Relaxed structures from a DFT study of Cl2 adsorbed on bare Mo(110)

They can include metastable forms and reference structures, such as a clean host or a free molecule. Learned potentials proposed many of the starting structures, and made any amorphous part.

A slab (Cl2Mo64), relaxed in r2SCAN+rVV10 with the first 32 atoms held:
66
Lattice="10.8912 0 0 -3.6304 10.2683 0 0 0 24" pbc="T T F"
Mo 0.908 1.284 5
Mo 3.63 1.284 5
Mo 6.353 1.284 5
Mo 9.076 1.284 5
Mo 0 3.851 5
Mo 2.723 3.851 5
Mo 5.446 3.851 5
Mo 8.168 3.851 5
Mo -0.908 6.418 5
Mo 1.815 6.418 5
Mo 4.538 6.418 5
Mo 7.261 6.418 5
Mo -1.815 8.985 5
Mo 0.908 8.985 5
Mo 3.63 8.985 5
Mo 6.353 8.985 5
Mo 0 0 7.223
Mo 2.723 0 7.223
Mo 5.446 0 7.223
Mo 8.168 0 7.223
Mo -0.908 2.567 7.223
Mo 1.815 2.567 7.223
Mo 4.538 2.567 7.223
Mo 7.261 2.567 7.223
Mo -1.815 5.134 7.223
Mo 0.908 5.134 7.223
Mo 3.63 5.134 7.223
Mo 6.353 5.134 7.223
Mo -2.723 7.701 7.223
Mo 0 7.701 7.223
Mo 2.723 7.701 7.223
Mo 5.446 7.701 7.223
Mo 3.63 1.265 9.433
Mo 9.076 1.302 9.433
Mo 0 3.853 9.449
Mo -0.908 6.417 9.449
Mo 1.8 6.41 9.427
Mo 7.277 6.425 9.427
Mo -1.815 8.982 9.449
Mo 0.908 1.283 9.461
Mo 6.353 1.283 9.46
Mo 2.731 3.846 9.469
Mo 5.445 3.855 9.462
Mo 8.164 3.857 9.456
Mo 4.538 6.418 9.478
Mo 0.912 8.978 9.456
Mo 3.631 8.98 9.462
Mo 6.346 8.989 9.469
Mo 2.724 0.001 11.59
Mo 8.14 0.02 11.63
Mo 5.374 0.071 11.59
Mo 4.567 2.546 11.63
Mo 7.332 2.495 11.59
Mo 1.792 2.568 11.573
Mo 9.983 2.566 11.59
Mo 0.908 5.129 11.585
Mo 6.37 5.125 11.627
Mo 9.052 5.133 11.578
Mo 3.546 5.173 11.603
Mo -2.723 7.705 11.585
Mo 0.024 7.702 11.578
Mo 2.706 7.709 11.627
Mo 5.53 7.662 11.603
Mo -3.608 10.267 11.573
Cl 4.877 4.252 13.512
Cl 4.199 8.581 13.513

A slab (Cl2Mo64), relaxed in r2SCAN+rVV10 with the first 32 atoms held:
66
Lattice="10.8912 0 0 -3.6304 10.2683 0 0 0 24" pbc="T T F"
Mo 0.91 1.28 5
Mo 3.63 1.28 5
Mo 6.35 1.28 5
Mo 9.08 1.28 5
Mo 0 3.85 5
Mo 2.72 3.85 5
Mo 5.45 3.85 5
Mo 8.17 3.85 5
Mo -0.91 6.42 5
Mo 1.82 6.42 5
Mo 4.54 6.42 5
Mo 7.26 6.42 5
Mo -1.82 8.98 5
Mo 0.91 8.98 5
Mo 3.63 8.98 5
Mo 6.35 8.98 5
Mo 0 0 7.22
Mo 2.72 0 7.22
Mo 5.45 0 7.22
Mo 8.17 0 7.22
Mo 1.82 2.57 7.22
Mo 4.54 2.57 7.22
Mo 7.26 2.57 7.22
Mo 9.981 2.57 7.22
Mo 0.91 5.13 7.22
Mo 3.63 5.13 7.22
Mo 6.35 5.13 7.22
Mo 9.071 5.13 7.22
Mo -2.72 7.7 7.22
Mo 0 7.7 7.22
Mo 2.72 7.7 7.22
Mo 5.45 7.7 7.22
Mo 0.911 1.286 9.437
Mo 3.636 1.285 9.446
Mo 6.352 1.3 9.436
Mo 8.151 3.846 9.437
Mo 2.726 3.853 9.438
Mo 5.444 3.851 9.447
Mo 4.535 6.414 9.437
Mo 7.261 6.411 9.447
Mo 6.353 8.98 9.437
Mo 9.076 1.284 9.458
Mo -0.006 3.855 9.464
Mo -0.916 6.411 9.462
Mo 1.798 6.429 9.487
Mo -1.811 8.982 9.456
Mo 0.91 8.994 9.461
Mo 3.625 8.989 9.465
Mo 0 -0.001 11.594
Mo 2.655 0.03 11.579
Mo 5.41 0.028 11.61
Mo 8.175 0.01 11.563
Mo 4.537 2.548 11.574
Mo 1.806 2.57 11.586
Mo 7.251 2.573 11.576
Mo 9.975 2.557 11.564
Mo 0.981 5.063 11.614
Mo 3.618 5.143 11.59
Mo 6.37 5.141 11.574
Mo 9.037 5.156 11.611
Mo 2.813 7.656 11.613
Mo 5.439 7.709 11.586
Mo 8.118 7.754 11.579
Mo -0.063 7.747 11.688
Cl -0.388 5.905 13.518
Cl 1.563 8.666 13.518

A slab (Cl2Mo64), relaxed in rev-vdW-DF2 with the first 32 atoms held:
66
Lattice="10.9054 0 0 -3.6351 10.2817 0 0 0 24.0312" pbc="T T F"
Mo 0.909 1.286 5.007
Mo 3.635 1.286 5.007
Mo 6.361 1.286 5.007
Mo 9.088 1.286 5.007
Mo 0 3.856 5.007
Mo 2.727 3.856 5.007
Mo 5.453 3.856 5.007
Mo 8.179 3.856 5.007
Mo -0.909 6.426 5.007
Mo 1.817 6.426 5.007
Mo 4.544 6.426 5.007
Mo 7.27 6.426 5.007
Mo -1.817 8.997 5.007
Mo 0.909 8.997 5.007
Mo 3.635 8.997 5.007
Mo 6.361 8.997 5.007
Mo 0 0 7.232
Mo 2.727 0 7.232
Mo 5.453 0 7.232
Mo 8.179 0 7.232
Mo -0.909 2.57 7.232
Mo 1.817 2.57 7.232
Mo 4.544 2.57 7.232
Mo 7.27 2.57 7.232
Mo -1.817 5.141 7.232
Mo 0.909 5.141 7.232
Mo 3.635 5.141 7.232
Mo 6.361 5.141 7.232
Mo -2.727 7.711 7.232
Mo 0 7.711 7.232
Mo 2.727 7.711 7.232
Mo 5.453 7.711 7.232
Mo 3.635 1.267 9.443
Mo 9.088 1.303 9.443
Mo 1.802 6.419 9.438
Mo 7.286 6.433 9.438
Mo 0.909 1.285 9.47
Mo 6.362 1.285 9.469
Mo 0.001 3.858 9.46
Mo 2.736 3.851 9.48
Mo 5.452 3.86 9.471
Mo 8.175 3.862 9.466
Mo -0.909 6.426 9.46
Mo 4.544 6.426 9.489
Mo -1.818 8.994 9.46
Mo 0.913 8.989 9.466
Mo 3.637 8.992 9.472
Mo 6.352 9 9.48
Mo 0.019 0.003 11.586
Mo 2.725 0.002 11.605
Mo 8.149 0.015 11.643
Mo 5.38 0.071 11.599
Mo 7.343 2.499 11.599
Mo -0.907 2.567 11.605
Mo 1.798 2.567 11.586
Mo 4.575 2.554 11.643
Mo 0.907 5.136 11.6
Mo 6.381 5.123 11.64
Mo 9.063 5.14 11.592
Mo 3.545 5.184 11.615
Mo -2.724 7.715 11.6
Mo 0.025 7.711 11.592
Mo 2.707 7.729 11.64
Mo 5.543 7.667 11.615
Cl 4.87 4.267 13.529
Cl 4.218 8.583 13.53

A slab (Cl2Mo64), relaxed in vdW-DF2 with the first 32 atoms held:
66
Lattice="11.1831 0 0 -3.7277 10.5435 0 0 0 24.6432" pbc="T T F"
Mo 0.932 1.318 5.134
Mo 3.727 1.318 5.134
Mo 6.523 1.318 5.134
Mo 9.319 1.318 5.134
Mo 0 3.954 5.134
Mo 2.796 3.954 5.134
Mo 5.592 3.954 5.134
Mo 8.387 3.954 5.134
Mo -0.932 6.59 5.134
Mo 1.864 6.59 5.134
Mo 4.66 6.59 5.134
Mo 7.456 6.59 5.134
Mo -1.864 9.226 5.134
Mo 0.932 9.226 5.134
Mo 3.727 9.226 5.134
Mo 6.523 9.226 5.134
Mo 0 0 7.417
Mo 2.796 0 7.417
Mo 5.592 0 7.417
Mo 8.387 0 7.417
Mo -0.932 2.636 7.417
Mo 1.864 2.636 7.417
Mo 4.66 2.636 7.417
Mo 7.456 2.636 7.417
Mo -1.864 5.272 7.417
Mo 0.932 5.272 7.417
Mo 3.727 5.272 7.417
Mo 6.523 5.272 7.417
Mo -2.796 7.907 7.417
Mo 0 7.907 7.417
Mo 2.796 7.907 7.417
Mo 5.592 7.907 7.417
Mo 0.932 1.318 9.715
Mo 3.729 1.302 9.688
Mo 6.524 1.318 9.71
Mo 9.318 1.334 9.688
Mo 0.001 3.956 9.703
Mo 2.805 3.952 9.727
Mo 5.59 3.96 9.725
Mo 8.383 3.961 9.708
Mo -0.932 6.589 9.703
Mo 1.847 6.586 9.681
Mo 4.66 6.59 9.739
Mo 7.472 6.593 9.681
Mo -1.864 9.223 9.703
Mo 0.936 9.218 9.708
Mo 3.73 9.219 9.725
Mo 6.515 9.227 9.727
Mo 0.025 0.008 11.88
Mo 2.791 0.001 11.903
Mo 8.349 0.031 11.946
Mo 5.51 0.082 11.894
Mo -0.926 2.635 11.903
Mo 1.839 2.627 11.88
Mo 4.698 2.603 11.946
Mo 7.537 2.553 11.894
Mo 0.93 5.262 11.899
Mo 3.609 5.326 11.912
Mo 6.558 5.259 11.944
Mo 9.284 5.274 11.887
Mo -2.793 7.917 11.899
Mo 0.036 7.904 11.887
Mo 2.761 7.919 11.944
Mo 5.711 7.853 11.912
Cl 4.958 4.401 13.915
Cl 4.362 8.776 13.915

A slab (Cl2Mo64), relaxed in RPBE with the first 32 atoms held:
66
Lattice="10.9969 0 0 -3.6656 10.3679 0 0 0 24.2328" pbc="T T F"
Mo 0.917 1.297 5.049
Mo 3.665 1.297 5.049
Mo 6.415 1.297 5.049
Mo 9.164 1.297 5.049
Mo 0 3.888 5.049
Mo 2.749 3.888 5.049
Mo 5.499 3.888 5.049
Mo 8.247 3.888 5.049
Mo -0.917 6.48 5.049
Mo 1.833 6.48 5.049
Mo 4.582 6.48 5.049
Mo 7.331 6.48 5.049
Mo -1.833 9.072 5.049
Mo 0.917 9.072 5.049
Mo 3.665 9.072 5.049
Mo 6.415 9.072 5.049
Mo 0 0 7.293
Mo 2.749 0 7.293
Mo 5.499 0 7.293
Mo 8.247 0 7.293
Mo -0.917 2.592 7.293
Mo 1.833 2.592 7.293
Mo 4.582 2.592 7.293
Mo 7.331 2.592 7.293
Mo -1.833 5.184 7.293
Mo 0.917 5.184 7.293
Mo 3.665 5.184 7.293
Mo 6.415 5.184 7.293
Mo -2.749 7.776 7.293
Mo 0 7.776 7.293
Mo 2.749 7.776 7.293
Mo 5.499 7.776 7.293
Mo 3.666 1.278 9.526
Mo 9.164 1.314 9.526
Mo 0.001 3.891 9.542
Mo 8.243 3.894 9.549
Mo -0.916 6.48 9.543
Mo 1.819 6.472 9.523
Mo 7.345 6.488 9.523
Mo -1.833 9.069 9.542
Mo 0.921 9.065 9.549
Mo 0.916 1.296 9.553
Mo 6.415 1.296 9.551
Mo 2.758 3.884 9.563
Mo 5.497 3.893 9.556
Mo 4.582 6.48 9.573
Mo 3.667 9.067 9.556
Mo 6.406 9.076 9.563
Mo 0.022 0.004 11.678
Mo 2.749 0.001 11.697
Mo 8.217 0.016 11.738
Mo 5.426 0.072 11.693
Mo 7.404 2.519 11.693
Mo -0.916 2.591 11.697
Mo 1.811 2.588 11.678
Mo 4.613 2.575 11.737
Mo 0.916 5.179 11.692
Mo 3.579 5.222 11.714
Mo 6.429 5.169 11.734
Mo 9.138 5.182 11.685
Mo 5.585 7.737 11.714
Mo -2.748 7.78 11.692
Mo 0.026 7.777 11.685
Mo 2.736 7.79 11.734
Cl 4.899 4.301 13.668
Cl 4.265 8.657 13.669
